Relaxed surfaces of GeMgLi2Se4 (I-42m)

Miller indices refer to the conventional cell with roughly a = 5.8 Å, c = 11.4 Å. A slab's termination, or an adsorbate's site, needn't be the most stable one. Unless it was free, the lattice is the bulk crystal's, which may come from another functional.

A (001) slab (3 Ge, 6 Li, 3 Mg and 12 Se atoms), relaxed in r2SCAN+rVV10:
24
Lattice="5.7141 0 0 0 5.7141 0 0 0 31.7181" pbc="T T F"
Li 0 2.857 7.78
Se 4.037 1.393 8.597
Se 1.677 4.321 8.597
Ge 2.857 2.857 10.044
Mg 0 0 10.06
Se 1.51 1.55 11.492
Se 4.204 4.165 11.492
Li 2.857 0 12.934
Li 0 2.857 12.98
Se 4.381 1.324 14.423
Se 1.333 4.39 14.423
Ge 0 0 15.859
Mg 2.857 2.857 15.859
Se 1.333 1.324 17.295
Se 4.381 4.39 17.295
Li 0 2.857 18.738
Li 2.857 0 18.784
Se 4.204 1.55 20.226
Se 1.51 4.165 20.226
Mg 0 0 21.658
Ge 2.857 2.857 21.674
Se 1.677 1.393 23.121
Se 4.037 4.321 23.121
Li 0 2.857 23.938

A (001) slab (3 Ge, 6 Li, 3 Mg and 12 Se atoms), relaxed in r2SCAN+rVV10 with the first 12 atoms held:
24
Lattice="5.7141 0 0 0 5.7141 0 0 0 30.2545" pbc="T T F"
Li 2.857 0 11.496
Li 0 2.857 11.496
Se 4.186 1.528 12.959
Se 1.528 4.186 12.959
Mg 0 0 14.395
Ge 2.857 2.857 14.395
Se 1.528 1.528 15.832
Se 4.186 4.186 15.832
Li 2.857 0 17.295
Li 0 2.857 17.295
Se 4.385 1.329 18.759
Se 1.329 4.385 18.759
Se 4.401 1.314 7.163
Se 1.314 4.401 7.163
Ge 0 0 8.616
Mg 2.857 2.857 8.59
Se 1.331 1.331 10.077
Se 4.383 4.383 10.077
Mg 2.857 2.857 20.129
Ge 0 0 20.23
Se 1.432 1.432 21.761
Se 4.282 4.282 21.761
Li 2.857 0 22.903
Li 0 2.857 22.903

A (101) slab (6 Ge, 12 Li, 6 Mg and 24 Se atoms), relaxed in r2SCAN+rVV10 with the first 22 atoms held:
48
Lattice="7.0681 0 0 -2.4487 10.4529 0 0 0 29.6974" pbc="T T F"
Se 0.104 4.748 11.55
Se 2.414 9.975 11.55
Mg 4.758 4.144 12.286
Mg 0 9.371 12.286
Se 1.27 1.109 13.022
Se 3.58 6.336 13.022
Li 5.983 0.48 13.567
Li 1.224 5.706 13.567
Se 4.701 2.499 14.291
Se -0.057 7.725 14.291
Ge 2.449 2.041 14.849
Ge 4.758 7.268 14.849
Se 1.27 4.015 15.406
Se 3.58 9.242 15.406
Li 5.983 3.603 16.13
Li 1.224 8.83 16.13
Se 2.553 0.543 16.675
Se 4.862 5.769 16.675
Mg 2.449 5.165 17.412
Mg -2.31 10.391 17.412
Se 6.029 2.13 18.148
Se 1.27 7.356 18.148
Se -0.836 5.405 7.618
Se 3.736 0.3 7.81
Li 4.011 4.696 8.389
Li -1.169 10.152 8.395
Se -0.045 1.628 9.068
Se 2.425 6.544 9.192
Mg 1.457 8.815 9.325
Ge 0.11 5.996 9.558
Ge 4.859 1.229 9.67
Se -0.942 8.231 10.158
Se 3.578 3.107 10.287
Li 1.207 2.577 10.961
Li 3.775 7.772 11.03
Li -1.255 6.823 18.648
Li 3.654 1.573 18.757
Se 4.731 8.879 19.463
Se 2.267 3.701 19.552
Ge -0.051 2.938 20.123
Ge 2.462 8.565 20.059
Mg 1.064 5.88 20.346
Se 5.827 5.005 20.465
Se 1.242 10.408 20.626
Li -1.182 10.218 21.253
Li 3.631 4.796 21.535
Se 2.507 7.106 21.926
Se 0.132 1.818 22.055

A (112) slab (4 Ge, 8 Li, 4 Mg and 16 Se atoms), relaxed in r2SCAN+rVV10 with the first 8 atoms held:
32
Lattice="7.0681 0 0 0 8.0809 0 0 0 27.4495" pbc="T T F"
Se 2.553 0 13.659
Se 6.029 2.161 13.79
Se 6.029 5.92 13.79
Se 2.392 4.04 13.89
Mg 0.139 0 14.611
Li 3.673 2.02 14.611
Ge 0.139 4.04 14.611
Li 3.673 6.061 14.611
Se 3.957 2.151 6.966
Se 3.957 5.929 6.966
Se 0.133 4.04 7.16
Li 1.669 2.318 7.939
Li 1.669 5.762 7.939
Ge 5.031 4.04 7.962
Mg 4.47 0 8.18
Se 1.341 1.858 10.388
Se 4.894 4.04 10.355
Se 1.341 6.223 10.388
Se 4.774 0 10.692
Ge 2.489 0 11.313
Li 6.061 2.076 11.278
Mg 2.483 4.04 11.273
Li 6.061 6.005 11.278
Se 0.234 4.04 17.002
Se 7.065 0 17.131
Se 3.61 1.854 17.132
Se 3.61 6.227 17.132
Mg 4.805 4.04 17.412
Li 1.262 1.911 17.956
Li 1.262 6.17 17.956
Ge 4.872 0 18.125
Se 4.99 0 20.321

A (105) slab (5 Ge, 10 Li, 5 Mg and 20 Se atoms), relaxed in r2SCAN+rVV10 with the first 17 atoms held:
40
Lattice="5.7141 0 0 -2.857 15.4175 0 0 0 26.435" pbc="T T F"
Se 4.385 6.134 10.971
Mg 2.857 1.716 11.215
Se 1.528 12.714 11.459
Li 0 8.101 11.752
Se 1.329 3.672 11.971
Ge 2.857 14.486 12.289
Se -1.528 9.883 12.608
Li 2.857 5.454 12.827
Se 4.385 0.84 13.12
Mg 0 11.839 13.364
Se 1.528 7.42 13.608
Li 0 2.806 13.902
Se -1.528 13.795 14.12
Ge 2.857 9.192 14.439
Se 4.186 4.588 14.758
Li 2.857 0.159 14.976
Se 1.528 10.963 15.27
Se -1.422 7.916 7.193
Li 2.802 3.454 7.957
Se 1.116 5.14 8.216
Ge -0.443 9.457 8.497
Se -1.319 11.524 8.584
Mg 2.778 6.906 9.067
Se 4.497 2.463 9.327
Li -0.148 13.371 9.822
Se 1.377 9.004 9.855
Ge -0.021 4.332 10.132
Se -1.633 15.243 10.418
Li 2.933 10.889 10.604
Mg -0.043 6.589 15.513
Se 1.438 2.144 15.788
Li 2.595 13.199 15.892
Se 4.033 8.442 16.344
Ge 2.748 3.973 16.564
Li -0.11 10.199 16.843
Se 1.015 14.53 17.021
Mg 5.076 1.21 17.127
Se 1.578 5.846 17.401
Se 3.85 3.067 18.458
Li 0.111 4.414 18.633
